Relaxed structures from a DFT study of these cases:
- an O vacancy with added NH near the interface of amorphous HfO2 on amorphous In2O3
- an O vacancy near the interface of amorphous HfO2 on amorphous In2O3

They can include metastable forms and reference structures, such as a clean host or a free molecule. Learned potentials proposed many of the starting structures, and made any amorphous part.

A periodic cell (HHf40In52NO157, charge +4), relaxed in r2SCAN:
251
Lattice="11 0 0 0 11 0 0 0 26.2338" pbc="T T T"
O 10.908 9.565 0.014
O 9.544 7.223 0.225
Hf 7.748 8.269 0.168
O 5.888 9.554 0.215
Hf 5.644 5.478 0.294
O 0.049 4.663 0.399
In 1.867 5.781 0.473
O 3.983 6.5 0.548
In 9.861 0.326 0.605
O 1.1 0.876 0.611
O 7.741 0.994 0.736
O 2.738 3.764 1.025
O 2.833 9.678 1.165
In 5.748 0.415 1.38
In 0.782 3.006 1.45
In 4.432 8.356 1.41
O 3.786 1.329 1.6
O 8.704 9.444 1.634
O 6.61 7.368 1.738
O 9.938 2.081 1.88
In 10.706 8.39 1.898
In 7.942 2.899 2.029
O 5.635 4.646 2.093
O 1.419 7.192 2.083
In 2.149 0.191 2.477
O 6.119 2.06 2.681
In 4.215 3.107 2.701
O 0.913 4.708 3.022
O 5.625 10.132 3.124
O 0.223 10.211 3.125
In 7.463 9.09 3.246
O 1.343 1.98 3.349
O 8.218 4.699 3.257
O 4.299 7.432 3.391
In 6.359 6.039 3.451
In 10.139 5.437 3.733
In 2.372 6.402 3.728
O 9.818 7.518 3.698
In 10.314 1.424 3.901
O 8.313 1.934 4.029
O 3.489 4.527 4.173
In 6.392 0.889 4.549
O 2.709 10.572 4.512
O 4.347 2.003 4.632
O 6.951 7.634 4.634
In 1.591 3.585 4.728
In 4.245 9.026 4.793
O 7.968 10.309 4.884
O 10.386 3.454 5.095
In 0.85 9.641 5.092
O 2.25 8.02 5.211
In 8.168 3.689 5.28
O 6.337 5.054 5.403
O 1.237 5.583 5.613
In 8.83 7.678 5.615
O 10.758 0.528 5.727
In 4.822 3.663 5.812
O 9.151 5.63 5.848
O 5.159 10.606 5.959
O 6.76 2.357 6.108
In 3.371 0.842 6.152
O 2.015 2.558 6.512
O 10.326 8.924 6.502
In 9.024 10.692 6.605
O 4.542 8.024 6.786
In 5.912 6.456 6.922
In 2.572 6.725 6.914
In 10.732 4.825 6.967
O 4.086 5.2 7.179
O 7.492 8.021 7.272
In 0.438 1.571 7.539
O 4.449 2.339 7.505
O 1.87 10.815 7.478
In 5.825 9.537 7.729
O 10.074 3.096 8.005
O 7.472 10.951 7.96
In 6.388 1.785 8.136
O 1.461 4.866 8.245
In 3.045 3.574 8.435
O 1.426 7.587 8.393
O 10.143 0.153 8.477
O 7.199 3.719 8.495
In 0.301 9.306 8.518
O 4.68 10.998 8.802
O 9.77 5.856 8.859
O 6.199 6.485 9.028
In 8.203 7.318 9.116
In 2.685 0.158 9.433
O 1.695 2.056 9.363
In 9.018 3.963 9.568
In 0.848 6.07 9.741
O 9.507 8.883 9.722
In 5.984 4.629 9.911
O 6.382 9.184 9.898
In 8.621 10.863 9.982
O 7.002 1.295 10.245
O 4.134 3.838 10.202
O 1.327 9.846 10.3
In 5.472 10.846 10.785
In 5.587 7.625 11.041
In 0.858 2.747 11.112
O 3.48 7.213 11.109
O 7.624 4.061 11.216
O 7.894 7.102 11.207
O 3.518 0.331 11.338
O 10.307 4.155 11.303
O 9.901 1.347 11.411
O 1.77 4.741 11.378
O 0.431 7.153 11.394
O 5.706 5.691 11.804
In 9.587 8.184 11.785
In 2.01 8.572 11.773
In 3.698 5.175 11.961
H 9.396 3.05 12.131
O 8.523 10.09 12.15
In 6.813 2.369 12.195
N 9.082 2.065 12.287
O 5.873 0.599 12.714
In 7.692 5.622 12.743
In 0.27 5.482 12.794
In 3.57 1.689 12.858
O 1.419 1.885 12.891
O 5.611 8.592 12.938
O 4.677 3.42 13.047
O 0.069 9.007 13.162
O 9.523 6.608 13.361
O 2.992 8.996 13.534
In 10.06 10.749 13.533
O 9.474 1.787 13.667
In 6.975 9.938 13.673
O 7.196 3.474 13.971
O 4.025 5.968 14.112
O 1.318 4.195 14.19
O 0.989 6.638 14.44
O 6.853 5.938 14.613
O 3.604 0.953 14.741
Hf 0.364 2.556 14.678
Hf 4.421 8.07 14.655
Hf 5.372 4.391 14.83
In 2.178 10.394 14.827
O 8.896 9.38 14.852
O 0.438 0.459 14.961
Hf 10.538 7.887 14.976
O 7.064 0.5 15.171
Hf 8.004 2.391 15.53
O 9.778 3.696 15.486
Hf 2.388 5.525 15.48
O 6.235 8.482 15.5
O 3.567 3.892 15.836
O 1.056 8.863 15.79
O 3.843 9.706 16.045
Hf 4.949 0.723 16.238
O 5.944 2.717 16.188
O 9.327 6.618 16.196
O 3.302 7.203 16.229
O 9.31 1.091 16.379
Hf 7.221 6.971 16.409
O 1.074 2.345 16.51
O 5.7 5.501 16.693
Hf 8.222 10.326 16.67
Hf 9.478 4.81 17.196
O 1.676 5.068 17.293
O 10.171 9.894 17.313
O 8.075 3.365 17.35
Hf 2.371 8.617 17.369
O 6.188 10.643 17.378
Hf 0.114 0.757 17.513
O 7.943 8.508 17.65
O 3.755 1.287 17.664
Hf 2.612 3.176 17.673
O 1.709 10.521 17.81
Hf 6.291 4.141 17.987
O 0.737 7.537 18.087
O 7.736 5.729 18.165
O 4.43 3.611 18.498
O 10.612 4.525 18.747
O 8.266 10.745 18.778
O 1.516 1.748 18.945
Hf 10.144 8.63 18.917
O 10.094 1.654 19.037
Hf 6.532 9.777 19.145
O 3.24 9.11 19.18
O 5.876 7.897 19.307
Hf 2.967 0.233 19.404
Hf 1.227 5.894 19.351
O 3.164 6.344 19.509
O 2.149 3.975 19.601
O 9.043 7.317 19.9
O 4.987 10.834 19.907
O 6.177 4.581 20.036
Hf 0.247 3.022 20.14
Hf 7.177 6.503 20.208
O 10.494 10.035 20.25
Hf 8.903 0.739 20.438
Hf 4.125 3.777 20.502
Hf 4.052 7.718 20.491
O 7.192 1.93 20.614
O 0.477 7.579 20.554
O 3.706 1.817 20.744
O 0.317 5.032 21.14
O 7.185 10.33 21.068
O 1.951 10.847 21.194
O 9.584 2.605 21.332
O 8.456 5.236 21.286
O 5.517 6.745 21.487
Hf 5.637 0.891 21.563
Hf 9.901 6.639 21.847
Hf 0.88 9.21 21.751
Hf 7.468 3.605 21.852
O 1.109 2.581 21.975
O 3.213 4.815 21.952
O 7.822 7.683 21.993
O 2.786 8.145 21.991
O 5.374 2.983 22.142
O 9.314 0.239 22.375
O 10.037 8.633 22.626
O 4.254 0.031 22.726
Hf 2.462 1.16 22.845
Hf 8.068 9.66 22.873
Hf 1.327 4.545 23.005
O 6.481 4.883 23.218
O 0.676 6.578 23.166
Hf 10.228 1.895 23.291
Hf 6.508 6.902 23.385
O 6.781 0.442 23.507
O 8.215 2.881 23.524
Hf 4.45 4.484 23.594
O 6.198 8.932 23.639
O 0.797 0.707 23.797
O 2.994 2.914 23.819
O 1.205 9.151 23.805
O 9.232 6.391 23.887
O 4.575 6.526 23.926
O 10.755 3.784 23.979
Hf 2.663 7.414 23.97
O 2.511 5.331 24.495
Hf 5.048 10.4 24.526
Hf 10.507 7.982 24.673
O 8.638 9.14 24.79
O 3.129 0.492 24.878
O 3.576 8.982 24.908
O 9.364 1.244 25.029
Hf 7.43 1.881 25.104
In 9.435 4.881 25.36
O 6.891 6.668 25.442
O 4.982 3.937 25.486
O 5.487 1.214 25.589
O 1.342 7.505 25.588
Hf 1.84 10.107 25.621
In 3.527 2.304 25.886
O 7.816 3.755 26.216

A periodic cell (HHf40In52NO157, charge +4), relaxed in r2SCAN:
251
Lattice="11 0 0 0 11 0 0 0 26.2338" pbc="T T T"
O 10.91 9.557 0.022
O 9.549 7.192 0.205
Hf 7.731 8.261 0.155
O 5.926 9.543 0.184
Hf 5.633 5.532 0.309
O 0.058 4.665 0.427
In 1.878 5.784 0.503
In 9.871 0.317 0.617
O 1.101 0.866 0.613
O 3.973 6.544 0.563
O 7.759 0.974 0.747
O 2.755 3.759 1.018
O 2.846 9.668 1.169
In 5.76 0.391 1.372
In 0.802 2.987 1.433
In 4.461 8.378 1.494
O 3.801 1.315 1.589
O 8.69 9.383 1.642
O 6.573 7.297 1.698
O 9.949 2.076 1.892
In 10.704 8.352 1.891
In 7.943 2.871 2.039
O 5.63 4.605 2.074
O 1.444 7.199 2.107
In 2.159 0.169 2.477
O 6.129 2.002 2.708
In 4.223 3.077 2.703
O 0.961 4.703 3.015
O 5.528 9.978 3.016
O 0.208 10.186 3.085
In 7.428 9.061 3.235
O 1.373 1.958 3.326
O 8.199 4.661 3.25
O 4.296 7.349 3.442
In 6.33 5.983 3.461
In 10.137 5.366 3.692
O 9.876 7.46 3.709
In 2.361 6.358 3.759
In 10.334 1.431 3.901
O 8.317 1.905 4.067
O 3.517 4.472 4.189
O 2.675 10.506 4.497
In 6.378 0.88 4.588
O 4.342 1.94 4.634
O 6.977 7.584 4.592
In 1.615 3.546 4.718
In 4.196 8.954 4.82
O 7.89 10.304 4.849
O 10.413 3.43 4.996
In 0.806 9.553 5.028
In 8.168 3.642 5.305
O 2.227 7.968 5.26
O 6.326 5.006 5.418
O 1.27 5.527 5.635
In 8.829 7.583 5.602
O 10.783 0.471 5.697
In 4.823 3.591 5.836
O 9.159 5.545 5.809
O 5.113 10.542 5.944
In 3.317 0.791 6.122
O 6.723 2.333 6.152
O 1.986 2.506 6.501
O 10.301 8.871 6.461
In 9.035 10.656 6.529
O 4.517 7.947 6.821
In 10.75 4.755 6.934
In 5.879 6.368 6.962
In 2.528 6.667 6.993
O 4.063 5.127 7.194
O 7.468 7.904 7.242
O 4.4 2.242 7.529
O 1.885 10.786 7.506
In 0.43 1.492 7.557
In 5.815 9.459 7.692
O 9.986 2.98 7.808
O 7.439 10.882 7.832
In 6.313 1.646 8.19
O 1.428 4.813 8.287
In 3.04 3.552 8.436
O 10.089 0.051 8.456
O 1.366 7.489 8.482
In 0.32 9.255 8.511
O 7.16 3.538 8.593
O 9.702 5.732 8.715
O 4.755 10.906 8.887
O 6.232 6.314 9.049
In 8.226 7.19 9.071
In 2.744 0.193 9.434
O 1.696 2.046 9.36
In 9.049 3.785 9.486
O 9.571 8.7 9.694
In 0.639 5.925 9.812
O 6.561 9.112 9.771
In 8.434 10.522 9.8
In 6.01 4.468 10.013
O 7.061 1.095 10.304
O 4.095 3.784 10.251
O 1.346 9.884 10.267
O 10.489 4.251 10.915
In 5.473 10.615 10.931
O 3.639 7.205 11.039
In 5.745 7.526 10.958
In 1.043 2.871 11.14
O 7.924 6.999 11.183
O 7.791 3.861 11.3
O 3.53 0.28 11.361
O 0.504 7.222 11.419
O 1.793 4.88 11.527
In 2.165 8.557 11.577
O 10.258 1.558 11.806
O 5.785 5.604 11.805
In 9.588 8.096 11.839
In 3.74 5.219 11.998
O 8.508 10.034 12
In 7.08 2.18 12.238
H 9.473 3.215 12.447
O 5.527 8.941 12.521
O 5.841 0.679 12.763
In 3.784 1.722 12.799
In 7.734 5.484 12.763
O 1.709 2.11 12.916
N 9.906 2.388 12.891
In 0.391 5.709 12.965
O 4.586 3.562 13.133
O 9.504 6.457 13.307
O 10.95 8.96 13.308
In 10.039 10.795 13.258
O 2.927 9.033 13.444
O 8.855 1.652 13.544
In 6.966 9.914 13.648
O 7.13 3.448 14.011
O 3.972 6.088 14.125
O 1.373 4.366 14.258
O 0.37 0.578 14.636
Hf 0.514 2.646 14.607
O 6.801 5.89 14.573
Hf 4.293 8.129 14.623
In 2.185 10.566 14.621
O 3.647 1.034 14.726
Hf 5.352 4.375 14.842
O 0.859 6.752 14.802
O 8.785 9.46 14.765
O 6.182 8.433 15.117
O 7.013 0.48 15.191
Hf 10.532 8.207 15.261
O 9.805 3.608 15.452
Hf 7.982 2.352 15.554
Hf 2.398 5.626 15.574
O 1.218 9.183 15.793
O 3.536 3.935 15.894
O 3.889 9.805 16.04
O 5.925 2.74 16.213
O 9.222 6.661 16.18
Hf 4.936 0.725 16.276
Hf 7.151 6.956 16.32
O 3.342 7.311 16.271
O 9.309 1.02 16.485
O 1.121 2.266 16.498
Hf 8.189 10.294 16.621
O 5.659 5.523 16.71
O 10.029 9.373 17.022
Hf 9.476 4.852 17.136
O 8.087 3.405 17.327
O 1.701 5.082 17.356
Hf 2.404 8.751 17.38
O 7.384 8.59 17.456
O 6.337 10.985 17.536
Hf 0.109 0.877 17.581
O 3.653 1.224 17.674
Hf 2.634 3.202 17.69
Hf 6.299 4.158 17.981
O 0.834 7.577 18.041
O 7.72 5.764 18.139
O 1.382 10.429 18.161
O 4.454 3.553 18.515
O 10.602 4.581 18.711
O 8.572 10.413 18.813
O 10.057 1.724 19.047
O 1.49 1.818 18.967
Hf 10.274 8.771 18.993
Hf 6.594 9.808 19.137
O 3.311 9.18 19.172
Hf 1.264 5.944 19.325
O 5.881 7.987 19.435
Hf 2.97 0.274 19.481
O 3.197 6.386 19.54
O 2.172 4.021 19.62
O 9.049 7.46 19.789
O 5.013 10.86 19.945
O 6.195 4.608 20.02
Hf 0.241 3.103 20.158
Hf 7.207 6.543 20.168
O 10.57 10.148 20.394
Hf 8.954 0.712 20.477
Hf 4.148 3.813 20.513
O 0.499 7.658 20.536
Hf 4.083 7.761 20.525
O 7.241 1.936 20.594
O 3.7 1.851 20.771
O 7.255 10.376 21.042
O 0.326 5.088 21.123
O 8.492 5.282 21.233
O 9.607 2.626 21.349
O 2.004 10.868 21.257
O 5.531 6.715 21.492
Hf 5.674 0.92 21.568
Hf 7.511 3.63 21.823
Hf 9.917 6.691 21.84
Hf 0.922 9.247 21.816
O 1.126 2.635 21.984
O 3.231 4.837 21.969
O 7.855 7.706 21.96
O 2.816 8.179 22.03
O 5.413 3.007 22.116
O 9.306 0.286 22.42
O 10.054 8.666 22.645
O 4.285 0.082 22.743
Hf 2.493 1.206 22.866
Hf 8.078 9.683 22.887
Hf 1.344 4.59 23.006
O 0.694 6.62 23.15
O 6.522 4.891 23.2
Hf 10.252 1.939 23.312
Hf 6.543 6.903 23.358
O 6.805 0.439 23.507
O 8.221 2.885 23.508
Hf 4.487 4.507 23.596
O 6.206 8.939 23.601
O 0.814 0.734 23.789
O 3.042 2.94 23.831
O 9.249 6.404 23.856
O 4.612 6.539 23.95
O 1.217 9.168 23.851
O 10.77 3.83 23.99
Hf 2.692 7.429 24.004
O 2.527 5.35 24.501
Hf 5.069 10.408 24.524
Hf 10.52 7.993 24.682
O 8.64 9.14 24.795
O 3.145 0.512 24.893
O 3.593 9.007 24.911
O 9.396 1.278 25.051
Hf 7.463 1.904 25.111
In 9.445 4.927 25.388
O 6.921 6.651 25.417
O 5.018 3.967 25.485
O 5.519 1.224 25.591
O 1.344 7.49 25.598
Hf 1.857 10.128 25.644
In 3.581 2.327 25.884
O 7.862 3.734 26.22

A periodic cell (HHf40In52NO157, charge +3, net moment 1 μB), relaxed in r2SCAN:
251
Lattice="11 0 0 0 11 0 0 0 26.2338" pbc="T T T"
O 7.781 3.728 0
O 9.541 7.156 0.233
Hf 7.721 8.155 0.186
Hf 5.737 5.411 0.328
O 5.834 9.449 0.268
O 0.008 4.607 0.438
In 1.875 5.687 0.455
O 4.01 6.369 0.487
In 9.81 0.254 0.623
O 1.036 0.848 0.581
O 7.712 0.93 0.737
O 2.718 3.687 0.999
O 2.77 9.677 1.092
In 4.256 8.252 1.292
In 5.714 0.332 1.39
In 0.758 2.918 1.409
O 3.767 1.276 1.594
O 6.638 7.107 1.626
O 8.688 9.37 1.627
In 10.765 8.293 1.841
O 9.884 2.023 1.908
O 1.565 7.19 2.017
In 7.892 2.871 2.052
O 5.634 4.551 2.124
In 2.106 0.14 2.436
O 6.098 1.978 2.672
In 4.206 3.049 2.696
O 0.994 4.724 2.974
O 0.229 10.107 3.054
O 8.206 4.661 3.249
O 5.635 10.146 3.221
O 1.336 1.933 3.306
O 4.328 7.412 3.312
In 7.492 9.156 3.262
In 6.33 5.997 3.468
In 10.148 5.317 3.646
In 2.392 6.373 3.726
O 10.016 7.419 3.7
In 10.272 1.445 3.922
O 8.241 1.948 4.116
O 3.517 4.481 4.18
O 2.711 10.492 4.449
O 7.085 7.61 4.502
In 6.361 0.891 4.581
O 4.372 1.967 4.663
In 1.589 3.566 4.673
In 4.287 8.977 4.768
O 10.412 3.414 4.916
O 7.923 10.35 4.92
In 0.831 9.517 5.006
O 2.284 7.968 5.208
In 8.182 3.682 5.347
O 6.349 5.012 5.423
O 1.317 5.538 5.642
In 8.903 7.533 5.553
O 10.719 0.408 5.655
In 4.781 3.648 5.849
O 9.235 5.519 5.833
In 3.255 0.785 6.059
O 5.129 10.586 6.1
O 6.705 2.394 6.259
O 1.913 2.487 6.416
O 10.377 8.814 6.464
O 4.63 7.804 6.595
In 9.017 10.512 6.625
In 2.655 6.689 6.949
In 10.816 4.858 7.013
In 6.017 6.238 7.195
O 7.655 7.769 7.216
O 4.148 5.097 7.287
In 0.352 1.516 7.409
O 4.217 2.189 7.536
O 1.876 10.706 7.45
O 9.867 3.062 7.684
In 5.788 9.222 7.764
In 6.078 1.358 7.938
O 7.413 10.702 8.021
O 1.53 4.917 8.255
O 10.139 0.062 8.4
O 1.589 7.636 8.504
In 0.326 9.257 8.513
In 2.983 3.529 8.562
O 7.247 5.007 8.614
O 4.749 10.753 8.925
O 9.966 5.723 8.963
In 8.257 7.052 9.133
O 5.976 7.543 9.067
O 1.53 1.95 9.234
In 2.763 0.187 9.323
In 9.004 3.786 9.416
O 9.542 8.752 9.641
O 6.47 2.158 9.841
In 0.966 6.072 9.858
In 8.513 10.63 9.933
O 4.009 4.114 10.235
In 6.02 4.292 10.169
O 1.188 10.243 10.441
O 9.206 1.584 10.607
In 5.43 0.536 10.848
In 0.314 1.396 10.848
O 10.819 3.68 10.827
O 6.673 9.861 10.791
In 5.707 7.92 11.117
O 3.455 0.927 11.231
O 7.942 4.141 11.241
O 7.945 7.231 11.229
O 3.589 7.567 11.176
O 0.471 7.373 11.397
O 1.81 5.143 11.577
O 5.812 5.795 11.687
In 2.002 8.759 11.843
In 9.662 8.288 11.856
N 10.389 4.022 12.03
In 3.759 5.518 11.984
O 8.939 10.278 12.115
In 7.858 2.301 12.221
H 10.072 3.184 12.535
O 6.378 0.973 12.607
O 0.99 1.665 12.813
In 7.727 5.77 12.775
In 3.095 2.191 12.866
In 0.392 5.72 12.997
O 4.4 3.717 13.112
O 5.795 8.549 13.158
In 7.091 10.117 13.298
O 9.556 6.784 13.43
O 0.175 9.117 13.364
O 3.117 9.148 13.526
O 9.332 1.837 13.783
In 10.12 10.872 13.756
O 7.172 3.502 13.945
O 1.42 4.108 14.23
O 4.032 6.131 14.18
O 3.613 1.09 14.558
O 6.824 5.97 14.622
Hf 0.224 2.642 14.726
Hf 4.487 8.168 14.748
O 8.776 9.403 14.724
Hf 5.371 4.37 14.786
O 0.852 6.592 14.815
In 2.231 10.504 14.794
O 6.953 0.438 15.124
O 0.481 0.564 15.201
Hf 10.513 8.082 15.218
Hf 7.947 2.34 15.496
O 9.716 3.764 15.494
Hf 2.458 5.575 15.568
O 6.195 8.483 15.775
O 1.234 8.942 15.77
O 3.563 3.899 15.896
O 3.886 9.843 16.035
O 5.917 2.715 16.147
Hf 4.907 0.709 16.16
O 9.268 6.642 16.278
O 3.354 7.261 16.34
O 9.179 0.978 16.441
Hf 7.159 6.91 16.45
O 0.896 2.478 16.619
Hf 8.075 10.225 16.551
O 5.671 5.445 16.707
O 10.096 9.594 16.956
Hf 9.43 4.818 17.224
O 8.052 3.336 17.334
O 1.724 5.11 17.362
Hf 2.287 8.581 17.439
O 6.222 10.798 17.448
Hf 0.076 0.757 17.458
O 3.66 1.253 17.589
Hf 2.583 3.179 17.675
O 7.872 8.467 17.722
O 1.559 10.472 17.917
Hf 6.26 4.072 17.975
O 0.632 7.555 18.081
O 7.683 5.677 18.208
O 4.418 3.512 18.529
O 10.598 4.509 18.75
Hf 9.929 8.684 18.819
O 8.44 10.517 18.777
O 1.494 1.741 18.949
O 10.062 1.629 19.022
Hf 6.55 9.761 19.127
O 3.24 9.139 19.19
O 5.858 7.909 19.335
Hf 2.944 0.232 19.391
Hf 1.187 5.889 19.358
O 3.109 6.398 19.478
O 2.14 3.967 19.626
O 9.043 7.266 19.888
O 4.986 10.832 19.9
O 6.155 4.522 20.045
Hf 0.23 2.993 20.128
Hf 7.154 6.457 20.194
O 10.482 9.983 20.224
Hf 8.927 0.672 20.436
Hf 4.116 3.726 20.517
Hf 4.034 7.725 20.482
O 7.204 1.867 20.598
O 0.486 7.499 20.596
O 3.667 1.775 20.783
O 7.198 10.296 21.048
O 0.283 4.968 21.154
O 1.926 10.813 21.189
O 9.581 2.544 21.342
O 8.439 5.189 21.268
O 5.483 6.694 21.453
Hf 5.636 0.847 21.555
Hf 0.849 9.159 21.709
Hf 7.461 3.555 21.838
Hf 9.899 6.586 21.825
O 1.087 2.526 21.979
O 3.202 4.776 21.956
O 7.801 7.637 21.986
O 2.78 8.135 21.994
O 5.379 2.917 22.142
O 9.324 0.18 22.378
O 10.018 8.577 22.614
O 4.254 10.978 22.722
Hf 2.463 1.117 22.818
Hf 8.06 9.602 22.875
Hf 1.321 4.488 22.997
O 6.456 4.847 23.181
O 0.689 6.519 23.153
Hf 10.226 1.843 23.297
Hf 6.451 6.868 23.344
O 6.784 0.395 23.514
O 8.209 2.849 23.532
Hf 4.44 4.446 23.605
O 6.164 8.899 23.613
O 0.804 0.653 23.82
O 2.996 2.868 23.8
O 1.169 9.093 23.789
O 9.268 6.316 23.878
O 4.529 6.498 23.876
O 10.767 3.715 24.008
Hf 2.622 7.362 23.951
O 2.501 5.267 24.499
Hf 5.022 10.344 24.519
Hf 10.487 7.914 24.657
O 8.597 9.048 24.782
O 3.13 0.467 24.858
O 3.533 8.939 24.909
O 9.347 1.193 25.037
Hf 7.414 1.823 25.097
In 9.424 4.816 25.352
O 6.896 6.6 25.361
O 5.013 3.878 25.477
Hf 1.775 10.121 25.54
O 5.481 1.133 25.597
O 1.3 7.413 25.577
In 3.554 2.268 25.868
O 10.876 9.516 26.222

A periodic cell (HHf40In52NO157, charge +3, net moment 1 μB), relaxed in r2SCAN:
251
Lattice="11 0 0 0 11 0 0 0 26.2338" pbc="T T T"
O 10.892 9.514 0
Hf 5.599 5.418 0.25
O 9.537 7.169 0.227
Hf 7.747 8.211 0.182
O 5.848 9.481 0.252
O 10.998 4.609 0.453
In 1.833 5.72 0.511
O 3.945 6.428 0.538
In 9.834 0.25 0.583
O 1.099 0.838 0.563
O 7.73 0.913 0.72
O 2.743 3.696 0.987
O 2.802 9.66 1.11
In 5.744 0.342 1.382
In 0.796 2.916 1.403
In 4.341 8.291 1.364
O 3.802 1.275 1.594
O 8.689 9.384 1.654
O 6.644 7.316 1.76
O 9.947 1.984 1.86
In 10.726 8.34 1.868
In 7.957 2.804 1.992
O 5.631 4.575 2.033
O 1.47 7.2 2.079
In 2.153 0.139 2.437
O 6.127 2.003 2.657
In 4.227 3.05 2.702
O 1.052 4.722 2.955
O 8.305 4.601 3.107
O 0.243 10.159 3.09
O 5.647 10.126 3.225
O 1.399 1.933 3.29
O 4.269 7.47 3.339
In 7.434 8.979 3.263
In 6.554 5.866 3.356
In 10.197 5.319 3.598
O 9.892 7.421 3.643
In 2.414 6.393 3.745
In 10.345 1.345 3.866
O 8.309 1.845 4.04
O 3.551 4.456 4.193
In 6.422 0.841 4.52
O 2.731 10.517 4.485
O 7.042 7.441 4.616
O 4.41 1.916 4.661
In 1.609 3.562 4.676
O 10.446 3.359 4.817
In 4.274 9.004 4.793
O 7.944 10.213 4.897
In 0.864 9.554 5.043
O 6.444 4.804 5.239
In 8.32 3.546 5.33
O 2.292 7.99 5.26
O 1.343 5.541 5.617
In 8.967 7.546 5.565
O 10.758 0.421 5.678
O 9.258 5.5 5.696
In 4.842 3.585 5.842
In 3.26 0.807 6.107
O 6.813 2.279 6.21
O 5.156 10.616 6.17
O 1.95 2.526 6.451
O 10.42 8.812 6.476
O 4.686 7.816 6.579
In 9.036 10.486 6.608
In 6.191 6.284 6.712
In 10.812 4.954 7.013
In 2.698 6.666 6.963
O 4.307 5.147 7.232
O 7.623 7.799 7.203
In 0.37 1.578 7.46
O 4.317 2.223 7.545
O 1.898 10.837 7.548
O 9.813 3.132 7.588
In 6.075 1.098 7.742
In 5.771 9.132 7.861
O 7.459 10.47 8.032
O 1.59 4.936 8.238
O 10.144 0.124 8.345
O 7.299 5.133 8.329
In 3.055 3.558 8.524
O 1.726 7.673 8.506
In 0.404 9.274 8.541
O 10.168 6.169 8.587
In 8.385 7.126 9.037
O 4.741 10.751 8.985
In 8.507 3.38 9.194
O 5.894 7.495 9.244
O 1.553 2.127 9.304
In 2.718 0.26 9.491
O 7.089 1.721 9.476
O 9.559 8.889 9.635
In 5.783 5.343 9.757
In 0.932 6.128 9.803
In 8.665 10.979 9.899
O 4.099 4.302 10.146
O 1.38 9.965 10.382
O 9.499 1.938 10.641
O 9.996 4.517 10.721
In 5.598 0.784 10.763
O 7.318 4.139 10.845
In 0.47 2.78 10.976
H 7.809 4.954 11.078
O 8.218 6.929 11.109
O 6.442 9.889 11.057
O 3.62 1.151 11.192
O 3.334 7.359 11.196
In 5.284 8.163 11.194
O 1.581 4.692 11.435
O 0.46 7.184 11.524
In 9.713 8.353 11.721
O 5.675 6.104 11.757
In 1.926 8.694 11.945
In 3.624 5.371 12.005
O 8.957 10.349 11.956
N 9.708 4.351 12.05
In 8.103 2.755 12.337
O 6.705 1.246 12.418
O 0.988 1.866 12.8
In 3.117 2.16 12.929
In 0.132 5.64 13.025
In 7.369 6.689 13.002
O 4.354 3.741 13.159
In 7.104 10.306 13.176
O 6.019 8.441 13.267
O 0.273 9.25 13.272
In 10.207 0.012 13.515
O 9.415 7.167 13.522
O 3.28 9.152 13.485
O 9.345 1.886 13.882
O 7.094 3.528 14.098
O 1.346 4.194 14.233
O 3.959 6.14 14.188
O 3.633 1.025 14.554
O 8.811 9.607 14.63
Hf 0.183 2.684 14.731
O 0.749 6.635 14.742
O 6.698 6.023 14.778
Hf 4.502 8.154 14.843
In 2.219 10.454 14.76
Hf 5.332 4.38 14.858
O 6.874 0.461 15.091
O 0.491 0.594 15.131
Hf 10.414 8.163 15.183
Hf 7.906 2.348 15.545
O 9.694 3.81 15.541
Hf 2.366 5.606 15.538
O 1.21 8.932 15.738
O 3.49 3.92 15.896
O 6.202 8.516 15.866
O 3.849 9.822 16.07
Hf 4.891 0.709 16.191
O 5.864 2.699 16.241
O 9.191 6.685 16.305
O 3.325 7.266 16.352
O 9.138 0.977 16.486
Hf 8.053 10.232 16.499
O 0.868 2.492 16.624
Hf 7.1 6.92 16.611
O 5.614 5.423 16.815
O 10.04 9.547 16.91
Hf 9.406 4.847 17.251
Hf 0.049 0.786 17.436
O 8.037 3.355 17.372
O 1.679 5.137 17.36
Hf 2.24 8.601 17.435
O 6.225 10.821 17.452
O 3.611 1.249 17.591
Hf 2.551 3.201 17.675
O 7.852 8.496 17.776
O 1.495 10.472 17.922
Hf 6.239 4.046 18.041
O 0.609 7.572 18.114
O 7.663 5.672 18.284
O 4.385 3.484 18.551
O 10.579 4.524 18.773
Hf 9.888 8.7 18.814
O 8.441 10.528 18.772
O 10.054 1.635 19.02
O 1.476 1.752 18.951
Hf 6.55 9.764 19.12
O 3.195 9.135 19.194
O 5.843 7.898 19.328
Hf 2.913 0.234 19.387
Hf 1.173 5.903 19.377
O 3.106 6.383 19.514
O 2.115 3.978 19.63
O 9.036 7.277 19.905
O 4.962 10.82 19.888
Hf 0.214 3.001 20.13
O 6.104 4.535 20.097
Hf 7.133 6.472 20.247
O 10.461 9.973 20.235
Hf 8.918 0.673 20.425
Hf 4.075 3.718 20.525
Hf 4.021 7.735 20.491
O 7.181 1.864 20.575
O 0.493 7.483 20.641
O 3.64 1.763 20.792
O 7.184 10.285 21.041
O 0.272 4.97 21.177
O 1.909 10.807 21.189
O 9.563 2.546 21.33
O 8.425 5.185 21.278
Hf 5.616 0.835 21.543
O 5.473 6.744 21.515
Hf 0.839 9.157 21.723
Hf 7.444 3.544 21.825
Hf 9.888 6.583 21.837
O 1.071 2.527 21.983
O 3.185 4.79 21.967
O 7.799 7.635 21.999
O 2.777 8.112 22.02
O 5.356 2.905 22.147
O 9.311 0.18 22.366
O 10.012 8.577 22.628
O 4.245 10.953 22.709
Hf 2.454 1.105 22.814
Hf 8.055 9.605 22.872
Hf 1.302 4.484 23.019
O 6.457 4.831 23.192
O 0.636 6.502 23.215
Hf 10.222 1.838 23.278
Hf 6.497 6.844 23.397
O 6.769 0.375 23.488
O 8.195 2.817 23.499
Hf 4.429 4.429 23.585
O 6.189 8.873 23.655
O 0.794 0.641 23.8
O 2.977 2.86 23.802
O 1.174 9.079 23.8
O 9.188 6.33 23.888
O 10.744 3.709 24.016
O 4.574 6.457 23.982
Hf 2.639 7.35 23.977
O 2.496 5.266 24.505
Hf 5.03 10.34 24.511
Hf 10.493 7.908 24.663
O 3.132 0.447 24.845
O 8.62 9.086 24.791
O 3.551 8.929 24.904
O 9.347 1.174 25.009
Hf 7.419 1.816 25.077
In 9.417 4.819 25.357
O 4.989 3.851 25.458
O 6.883 6.609 25.458
O 5.485 1.135 25.582
O 1.316 7.432 25.595
Hf 1.803 10.089 25.561
In 3.533 2.241 25.867
O 7.818 3.663 26.182
